Relaxed structures from a DFT study of an O vacancy near the interface of monoclinic HfO2(001) on amorphous SiO2

They can include metastable forms and reference structures, such as a clean host or a free molecule. Learned potentials proposed many of the starting structures, and made any amorphous part.

A periodic cell (Hf100O355Si78, charge -2), relaxed in HSE06:
533
Lattice="11.5873 11.5557 0 -11.3424 11.5557 0 0 0 26.6217" pbc="T T T"
O -0.956 1.833 0.115
O 0.528 4.088 0.067
O 2.88 8.651 0.111
O -3.524 8.826 0.113
O 7.94 8.833 0.098
O -8.006 11.329 0.092
O 3.459 11.33 0.098
O -0.848 13.389 0.12
O 0.648 15.64 0.062
O 3.001 20.2 0.1
O 1.177 6.744 0.218
O 1.298 18.296 0.211
O -5.168 15.717 0.313
O 6.3 15.706 0.312
O -1.828 5.309 0.525
O 0.59 9.317 0.533
O -8.555 13.86 0.518
O 2.91 13.861 0.514
O -1.708 16.862 0.517
O 0.715 20.872 0.517
O 7.59 11.82 0.618
Hf -5.777 11.407 0.708
Hf 5.7 11.413 0.679
O -3.883 11.8 0.662
O -6.022 7.019 0.791
O 5.448 7.023 0.776
Hf 3.54 6.79 0.976
Hf -1.466 9.023 0.992
Hf 3.653 18.34 0.983
Hf -1.343 20.579 0.977
Hf 0.793 2.244 1.236
Hf 0.909 13.795 1.233
Hf -3.696 4.492 1.264
Hf -3.576 16.048 1.264
Hf -2.215 12.353 1.437
Hf 9.254 12.353 1.417
Hf 4.863 14.749 1.389
Hf -6.598 14.76 1.406
Hf 0.134 5.596 1.601
Hf -9.048 10.111 1.56
Hf 2.414 10.109 1.572
Hf 0.256 17.152 1.594
Hf -4.641 7.989 1.694
Hf 6.822 8.001 1.684
O 3.623 4.903 1.76
O -10.138 11.883 1.779
O 1.325 11.881 1.785
O -3.03 14.243 1.819
O 8.451 14.25 1.821
O 3.752 16.451 1.759
O -5.603 9.73 1.896
O 5.857 9.743 1.885
O -0.833 7.36 2.014
O -0.716 18.915 1.995
O 5.601 13.006 2.349
O -1.331 10.696 2.408
O 10.137 10.7 2.398
O -5.856 13.014 2.377
O -3.712 6.171 2.475
O 1.04 15.343 2.543
O -3.588 17.734 2.467
O 0.919 3.786 2.553
O -8.168 8.374 2.576
O 3.295 8.366 2.58
O -0.632 1.756 2.747
O -2.843 8.675 2.735
O 8.62 8.684 2.712
O -0.514 13.315 2.74
O 1.694 6.281 2.818
O -7.587 10.98 2.776
O 3.863 10.97 2.793
O -5.034 15.585 2.829
O 6.437 15.577 2.832
O 1.831 17.842 2.799
O -1.13 5.124 3.236
O -7.779 14.423 3.238
O 3.683 14.415 3.228
O -0.987 16.699 3.247
O 1.256 9.748 3.28
O -3.163 12.135 3.336
O 8.275 12.126 3.285
O 1.388 21.314 3.272
O -5.558 7.595 3.513
O 5.906 7.6 3.5
Hf 2.635 4.629 3.708
Hf -1.962 6.977 3.73
Hf -11.112 11.574 3.664
Hf 0.339 11.568 3.666
Hf -4.184 13.867 3.713
Hf 7.282 13.859 3.703
Hf 2.758 16.18 3.696
Hf -1.843 18.545 3.717
Hf -6.614 9.365 3.76
Hf 4.847 9.362 3.762
Hf -7.352 12.622 4.05
Hf 4.101 12.617 4.041
Hf 1.78 7.942 4.148
Hf -2.795 10.299 4.132
Hf 8.672 10.313 4.107
Hf 1.909 19.503 4.139
Hf -0.593 3.363 4.177
Hf -5.136 5.693 4.193
Hf -0.474 14.921 4.171
Hf -5.011 17.255 4.191
O -9.39 12.366 4.407
O 2.067 12.354 4.409
O -2.596 3.046 4.517
O 4.331 5.417 4.472
O -4.806 10.059 4.46
O 6.664 10.054 4.457
O -2.479 14.659 4.479
O 4.457 16.955 4.476
O -0.104 19.154 4.54
O -0.227 7.559 4.576
O 10.556 10.58 5.044
O 5.995 12.887 5.032
O 1.322 3.655 5.106
O -3.232 5.937 5.128
O -0.907 10.564 5.052
O -5.454 12.88 5.055
O 1.448 15.215 5.091
O -3.109 17.508 5.119
O -7.801 8.268 5.164
O 3.653 8.27 5.166
O -0.292 1.486 5.343
O -7.08 10.742 5.348
O -0.187 13.032 5.316
O 2.078 6.091 5.414
O -2.497 8.385 5.384
O 4.392 10.738 5.355
O 6.743 15.342 5.392
O -4.729 15.351 5.382
O 2.21 17.663 5.394
O -2.38 19.966 5.357
O 1.371 8.979 5.923
O 8.294 11.313 5.927
O -7.724 13.611 5.909
O 3.729 13.606 5.902
O 1.504 20.551 5.912
O -0.953 4.394 5.97
O -3.167 11.21 5.998
O -0.823 15.901 6.003
O -5.491 6.583 6.062
O 5.967 6.603 6.051
Hf 1.618 1.759 6.294
Hf -5.178 10.97 6.325
Hf 6.291 10.974 6.311
Hf 1.719 13.305 6.283
Hf -0.481 20.217 6.329
Hf -2.973 4.068 6.367
Hf 3.94 6.375 6.386
Hf -0.601 8.628 6.362
Hf -2.852 15.603 6.374
Hf 4.068 17.928 6.383
Hf -1.43 11.994 6.725
Hf 10.039 11.995 6.726
Hf -5.989 14.318 6.748
Hf 5.448 14.313 6.73
Hf 0.788 5.085 6.807
Hf -3.751 7.351 6.818
Hf -8.341 9.675 6.755
Hf 3.11 9.675 6.766
Hf 0.916 16.67 6.784
Hf -3.631 18.917 6.798
O -9.317 11.464 7.033
O 2.145 11.463 7.046
O -2.495 13.713 7.013
O 4.368 4.544 7.125
O -4.766 9.107 7.088
O 6.713 9.137 7.093
O 9.105 13.808 7.143
O 4.498 16.094 7.132
O -0.025 18.455 7.181
O -0.128 6.873 7.26
O -0.578 10.272 7.648
O -0.443 21.857 7.644
O 1.659 3.37 7.712
O -5.114 12.605 7.681
O 6.338 12.613 7.66
O 1.788 14.929 7.691
O -2.882 5.65 7.787
O -7.451 7.974 7.764
O 4.009 7.974 7.769
O -2.745 17.226 7.756
O -6.663 10.531 7.935
O 4.786 10.532 7.94
O 0.229 12.875 7.887
O 0.119 1.308 7.954
O 2.457 5.937 8.034
O -4.326 15.203 7.988
O 7.148 15.183 8.001
O 2.602 17.498 8.018
O -1.982 19.785 8.012
O -2.1 8.182 8.056
O 2.012 9.318 8.51
O 8.964 11.658 8.518
O -7.042 14.009 8.544
O 4.405 13.992 8.542
O 2.156 20.886 8.51
O -0.282 4.734 8.642
O -2.354 11.714 8.645
O -0.02 16.415 8.635
O -4.788 7.037 8.691
O 6.678 7.054 8.666
Hf -5.79 8.816 8.947
Hf 5.671 8.815 8.948
Hf -10.345 11.143 8.884
Hf 1.049 11.126 8.882
Hf 8.034 13.433 8.915
Hf 3.345 4.229 8.972
Hf -3.37 13.451 8.962
Hf 3.451 15.776 8.973
Hf -1.202 6.534 9.111
Hf -1.097 18.114 9.059
Hf -6.587 12.183 9.311
Hf 4.794 12.158 9.316
Hf 0.294 14.517 9.305
Hf 0.177 2.906 9.389
Hf -2.058 9.817 9.407
Hf 9.402 9.848 9.37
O -1.733 14.535 9.422
Hf -4.207 16.775 9.438
Hf -4.357 5.21 9.455
Hf 2.488 7.577 9.477
Hf 2.625 19.128 9.459
O -8.603 11.849 9.649
O -4.071 9.562 9.689
O 7.401 9.569 9.707
O 2.792 11.809 9.69
O -6.242 16.484 9.84
O -1.817 2.452 9.878
O 5.222 16.448 9.858
O 0.662 18.732 9.906
O 0.53 7.158 9.971
O -0.181 10.122 10.228
O 6.698 12.413 10.249
O -0.06 21.745 10.2
O 2.044 3.2 10.299
O -4.719 12.382 10.266
O 2.183 14.751 10.297
O -2.488 5.405 10.42
O -7.023 7.738 10.394
O 4.428 7.747 10.392
O 0.507 12.643 10.43
O -2.385 17.106 10.388
O -6.328 10.228 10.517
O 5.135 10.231 10.518
O 7.473 14.848 10.541
O -4.012 14.909 10.55
O 0.505 1.027 10.558
O 2.832 5.616 10.615
O 2.959 17.181 10.619
O -1.613 19.56 10.706
O -1.745 7.952 10.781
O 2.126 8.876 11.105
O 8.987 10.986 11.134
O -6.956 13.171 11.091
O 4.421 13.157 11.094
O 2.247 20.396 11.109
O -2.484 10.766 11.208
O -0.058 15.413 11.217
O -0.197 3.866 11.265
O -4.746 6.076 11.511
Hf -8.95 12.785 11.511
Hf 2.346 12.762 11.532
Hf -2.106 15.111 11.51
O -4.633 17.693 11.498
Hf -2.233 3.63 11.603
Hf 4.731 5.924 11.608
Hf -4.418 10.423 11.623
Hf 7.084 10.453 11.596
Hf 4.831 17.478 11.626
Hf 0.255 19.833 11.711
Hf 0.146 8.395 11.769
Hf 10.779 11.57 11.83
Hf -0.918 11.879 11.77
Hf 6.239 13.751 11.796
Hf -7.598 9.467 11.912
Hf 3.851 9.495 11.932
Hf -5.05 13.699 11.876
Hf 1.583 4.603 12.022
Hf 1.675 16.142 12.007
O 7.556 8.751 12.331
O -8.468 11.132 12.326
Hf -2.898 18.552 12.314
Hf -3.05 7.01 12.383
O -4.032 8.676 12.352
O 3.003 11.166 12.376
O 1.474 6.9 12.544
O -6.22 15.392 12.525
O 5.115 15.396 12.485
O 1.584 18.429 12.56
O -0.316 21.425 12.702
O 2.602 2.902 12.825
O -0.32 10.09 12.79
O 9.755 13.234 12.812
O 2.643 14.434 12.842
O -4.171 12.097 12.908
O 7.331 12.245 12.878
O -7.46 7.689 12.992
O 4.015 7.717 13.001
O 0.713 12.25 12.991
O -3.445 14.4 13.024
O 7.732 14.65 13.049
O -2.009 16.507 13.011
O -2.069 4.97 13.08
O -6.053 10.441 13.119
O 5.492 10.516 13.054
O -0.853 18.626 13.145
O 3.31 5.386 13.21
O -0.974 7.136 13.217
O -10.668 12.221 13.188
O 3.403 16.935 13.255
Si -7.275 14.642 13.524
Si 4.099 14.637 13.53
O 0.505 4.823 13.645
Si 2.729 6.869 13.562
Si -2.806 12.939 13.63
O -6.523 13.13 13.614
O 4.887 13.139 13.618
O 0.578 16.324 13.618
Si 2.834 18.424 13.575
Si 8.359 13.281 13.651
Si -0.842 5.628 13.937
Si -0.784 17.116 13.882
O 1.588 9.51 14.079
Si 0.615 10.952 14.07
Si -6.297 11.583 14.247
Si 5.144 11.581 14.221
O -3.288 18.461 14.31
O 1.707 21.363 14.266
O -3.44 6.858 14.358
Si -10.672 11.261 14.473
O 3.954 10.892 15.014
O -7.427 15.075 15.032
O 4.012 15.082 15.037
O 2.329 7.246 15.085
O -0.699 10.826 15.091
O 10.754 10.982 15.068
O -7.586 11.091 15.057
O 2.422 18.941 15.054
O 1.554 11.738 15.275
O -3.153 13.162 15.281
O 8.286 13.245 15.277
O -5.239 11.741 15.436
O 6.229 11.798 15.388
O -1.018 5.383 15.536
Si 1.58 8.642 15.459
O -0.951 16.92 15.49
Si 1.73 20.331 15.524
O -2.531 8.965 15.646
O 8.95 9.056 15.551
Si -3.151 19.17 15.725
Si -3.307 7.545 15.79
O -9.884 11.92 15.751
O 0.042 8.449 15.89
Si -1.108 9.606 16.028
O 0.187 20.165 15.951
Si -1.007 21.276 16.002
Si 2.751 11.048 16.063
Si -4.44 12.904 16.216
Si 6.979 12.931 16.236
Si -8.59 11.104 16.296
O -4.768 7.79 16.416
O 6.735 7.835 16.378
O -5.359 14.252 16.447
O 6.077 14.273 16.465
Si -6.74 15.1 16.477
Si 4.686 15.123 16.485
O 2.361 9.536 16.563
O -9.008 9.565 16.665
O 4.751 5.118 16.81
O 4.867 16.691 16.809
O -2.376 18.377 16.943
O -2.569 6.701 16.996
Si -1.136 17.352 17.027
Si -1.26 5.768 17.081
O 3.295 11.89 17.326
O 10.215 10.248 17.509
O -7.843 14.481 17.479
O 3.577 14.518 17.48
O 4.535 7.683 17.624
O -1.166 10.102 17.553
O -7.971 11.833 17.584
O 0.205 18.084 17.568
O 0.03 6.555 17.662
O -6.953 7.691 17.666
Si 6.046 8.284 17.747
O -4.157 12.307 17.706
O 7.301 12.306 17.695
Si -5.439 8.293 17.775
Si 4.136 6.131 17.914
O -5.199 9.875 17.862
O 6.299 9.868 17.864
Si 4.266 17.688 17.938
O 2.549 5.992 18.084
O 2.685 17.524 18.102
O -1.445 4.556 18.191
Si 3.079 13.193 18.239
O -1.369 16.172 18.162
Si -8.284 13.22 18.359
O 1.527 13.275 18.645
O 1.487 1.703 18.705
Si -4.452 11.049 18.691
Si 7.016 11.047 18.704
Si 1.146 6.33 18.792
Si 1.262 17.871 18.757
O 6.608 7.655 19.149
Si -1.419 10.49 19.074
Si 10.048 10.543 19.066
O -4.865 7.683 19.178
O 4.867 5.676 19.283
O -3.02 10.609 19.332
O 5.016 17.225 19.292
O 8.453 10.663 19.364
O -0.646 11.866 19.404
O 10.859 11.888 19.419
O 4.022 13.112 19.531
Si -0.692 15.878 19.634
O 1.39 19.201 19.648
Si -0.775 4.31 19.675
O 0.636 5.109 19.723
O 1.295 7.657 19.682
O -7.373 13.262 19.677
O 0.729 16.657 19.681
Si 0.373 1.423 19.845
Si 0.437 12.982 19.804
O 5.95 11.341 19.883
O -5.506 11.365 19.878
O -0.618 20.913 19.944
O -0.472 2.774 20.032
Si 6.077 6.418 20.038
O -0.753 9.347 20.019
O -0.42 14.332 19.975
Si -5.379 6.434 20.056
O -4.141 5.445 20.303
O -4.038 16.973 20.294
Si 0.706 8.871 20.536
O -9.653 10.058 20.451
O 1.8 10.076 20.46
Si 0.823 20.424 20.506
Si 4.886 12.305 20.611
Si -6.53 12.319 20.668
O -1.722 4.826 20.886
O -1.607 16.404 20.865
O 1.262 12.522 21.146
O -10.17 12.494 21.189
O 5.843 13.33 21.399
Si -3.183 4.993 21.519
O -6.02 6.846 21.496
O 5.444 6.825 21.484
O -7.67 11.506 21.525
O 3.764 11.541 21.531
O -5.545 13.263 21.519
Si -3.063 16.556 21.51
Si -9.268 11.184 21.566
Si 2.162 11.221 21.559
O -6.142 15.751 22.003
O 5.3 15.784 21.994
O 0.566 8.441 22.095
O -3.622 15.139 22.126
O 7.812 15.13 22.101
O 0.656 20 22.065
Si 6.302 14.556 22.318
Si -5.12 14.549 22.37
Si 5.023 5.705 22.573
Si 5.137 17.285 22.583
O -3.074 17.744 22.637
O -3.193 6.169 22.659
O -9.735 10.567 23.01
O 1.689 10.617 23.009
O 3.537 5.836 23.129
O 3.652 17.421 23.14
Si 0.744 9.333 23.426
Si 0.87 20.866 23.411
O 6.133 13.978 23.831
O -5.339 17.403 23.849
O -5.466 5.853 23.859
O -5.284 14.028 23.903
O -0.558 21.37 23.947
Si -4.064 6.61 23.973
O -0.697 9.807 23.956
Si -3.941 18.169 23.958
O -4.335 8.173 24.247
O 7.129 8.176 24.232
O -1.208 12.25 24.345
O 10.266 12.255 24.337
O -0.231 2.987 24.433
O 1.721 4.656 24.382
O -0.114 14.535 24.432
O 1.843 16.2 24.374
O -3.186 10.413 24.508
O 8.291 10.41 24.49
Si 3.223 5.176 24.583
O 1.346 8.434 24.621
O -7.803 12.997 24.599
O 3.629 12.988 24.589
Si 3.342 16.726 24.58
O 1.459 19.954 24.605
O -0.734 5.508 24.766
Si -1.659 10.761 24.814
Si 9.817 10.764 24.802
O -0.61 17.06 24.76
Si -6.525 13.991 24.916
Si 4.919 13.972 24.877
O 4.285 15.445 24.908
O -7.184 15.453 24.945
Si 0.338 4.357 25.08
Si 0.459 15.906 25.075
Si -0.362 1.61 25.218
Si -0.252 13.163 25.225
O -3.296 6.032 25.276
Si -4.188 9.41 25.306
Si 7.283 9.412 25.287
O -3.17 17.588 25.258
O 3.443 6.221 25.731
O -5.513 10.198 25.733
O 5.957 10.202 25.707
O -10.202 12.632 25.671
O 1.25 12.631 25.689
O 3.566 17.749 25.746
Si -1.768 6.221 25.777
Si -1.646 17.775 25.768
O -1.314 7.726 26.017
Si -8.57 12.658 25.989
Si 2.886 12.653 25.991
O -1.194 19.281 26.004
Si 1.381 8.228 26.216
Si 1.504 19.777 26.204
O 5.34 13.386 26.346
O -1.491 10.758 26.427
O 9.979 10.761 26.416
O -6.12 13.39 26.383
